Relaxed structures: P63mc BeO(11-20) on P213 RuSi(110)

3 cells of BeO(11-20) on 2 of RuSi(110), with [1-100] along [001]; the film is strained by +1.5% and +0.9% in the plane and −0.3% along its normal. The learned potential PET-MAD placed the film on the substrate, for up to three pairs of terminations. DFT then relaxed up to 6 Å on each side of the interface, with the rest of the substrate held and the rest of the film rigid, and the same atoms of each slab alone.

The strained slab of P63mc BeO(11-20) alone (72 Be and 72 O atoms), relaxed in r2SCAN+rVV10:
144
Lattice="4.7012 0 0 0 13.2969 0 0 0 28" pbc="T T F"
O 2.601 0.752 6.682
O 1.116 2.969 6.683
O 2.601 5.185 6.682
O 1.116 7.401 6.682
O 2.601 9.617 6.683
O 1.116 11.833 6.683
Be 1.249 1.459 6.854
Be 2.468 3.675 6.854
Be 1.249 5.891 6.854
Be 2.468 8.107 6.854
Be 1.249 10.324 6.855
Be 2.468 12.54 6.854
Be 3.441 1.337 7.919
Be 0.276 3.554 7.92
Be 3.441 5.77 7.919
Be 0.276 7.986 7.919
Be 3.441 10.202 7.919
Be 0.276 12.418 7.92
O 0.288 0.795 7.953
O 3.429 3.011 7.953
O 0.288 5.227 7.953
O 3.429 7.443 7.953
O 0.288 9.66 7.953
O 3.429 11.876 7.953
O 2.642 0.798 9.318
Be 1.077 1.343 9.331
O 1.075 3.014 9.318
Be 2.639 3.559 9.331
O 2.642 5.23 9.317
Be 1.077 5.775 9.331
O 1.075 7.446 9.317
Be 2.64 7.991 9.331
O 2.642 9.662 9.318
Be 1.077 10.207 9.331
O 1.076 11.878 9.317
Be 2.64 12.424 9.33
Be 3.426 1.341 10.647
Be 0.291 3.558 10.647
Be 3.426 5.773 10.647
Be 0.291 7.99 10.647
Be 3.426 10.206 10.647
Be 0.292 12.422 10.647
O 0.286 0.795 10.651
O 3.431 3.011 10.651
O 0.286 5.228 10.651
O 3.431 7.443 10.651
O 0.286 9.659 10.651
O 3.431 11.876 10.651
O 2.638 0.795 11.986
Be 1.077 1.342 11.987
O 1.078 3.012 11.986
Be 2.643 3.558 11.987
O 2.638 5.228 11.986
Be 1.077 5.774 11.987
O 1.078 7.444 11.986
Be 2.643 7.99 11.987
O 2.638 9.66 11.986
Be 1.077 10.207 11.987
O 1.078 11.876 11.986
Be 2.643 12.422 11.987
O 0.287 0.795 13.326
Be 3.428 1.342 13.326
O 3.428 3.012 13.326
Be 0.292 3.558 13.326
O 0.287 5.228 13.326
Be 3.428 5.774 13.326
O 3.428 7.444 13.326
Be 0.292 7.99 13.326
O 0.287 9.66 13.326
Be 3.428 10.207 13.326
O 3.428 11.876 13.326
Be 0.292 12.422 13.326
O 2.638 0.795 14.666
Be 1.077 1.342 14.666
O 1.078 3.012 14.666
Be 2.643 3.558 14.666
O 2.638 5.228 14.666
Be 1.077 5.774 14.666
O 1.078 7.444 14.666
Be 2.643 7.99 14.666
O 2.638 9.66 14.666
Be 1.077 10.207 14.666
O 1.078 11.876 14.666
Be 2.643 12.422 14.666
O 0.287 0.795 16.006
Be 3.428 1.342 16.006
O 3.428 3.012 16.006
Be 0.292 3.558 16.006
O 0.287 5.228 16.006
Be 3.428 5.774 16.006
O 3.428 7.444 16.006
Be 0.292 7.99 16.006
O 0.287 9.66 16.006
Be 3.428 10.207 16.006
O 3.428 11.876 16.006
Be 0.292 12.422 16.006
O 2.638 0.795 17.346
Be 1.077 1.342 17.346
O 1.078 3.012 17.346
Be 2.643 3.558 17.346
O 2.638 5.228 17.346
Be 1.077 5.774 17.346
O 1.078 7.444 17.346
Be 2.643 7.99 17.346
O 2.638 9.66 17.346
Be 1.077 10.207 17.346
O 1.078 11.876 17.346
Be 2.643 12.422 17.346
O 0.291 0.796 18.675
Be 3.431 1.345 18.66
O 3.426 3.013 18.675
Be 0.287 3.561 18.66
O 0.291 5.228 18.675
Be 3.431 5.778 18.66
O 3.426 7.445 18.675
Be 0.287 7.993 18.66
O 0.291 9.66 18.675
Be 3.431 10.21 18.66
O 3.426 11.878 18.675
Be 0.287 12.425 18.66
O 2.637 0.791 20.034
O 1.08 3.007 20.035
O 2.637 5.223 20.034
O 1.08 7.439 20.035
O 2.637 9.656 20.034
O 1.08 11.872 20.035
Be 1.091 1.336 20.064
Be 2.626 3.553 20.065
Be 1.091 5.769 20.064
Be 2.626 7.985 20.065
Be 1.091 10.201 20.064
Be 2.626 12.417 20.065
Be 3.601 1.454 21.129
Be 0.118 3.67 21.131
Be 3.601 5.886 21.129
Be 0.118 8.102 21.131
Be 3.601 10.318 21.129
Be 0.118 12.535 21.131
O 0.253 0.748 21.308
O 3.466 2.964 21.306
O 0.253 5.18 21.308
O 3.466 7.396 21.306
O 0.253 9.613 21.308
O 3.466 11.829 21.306
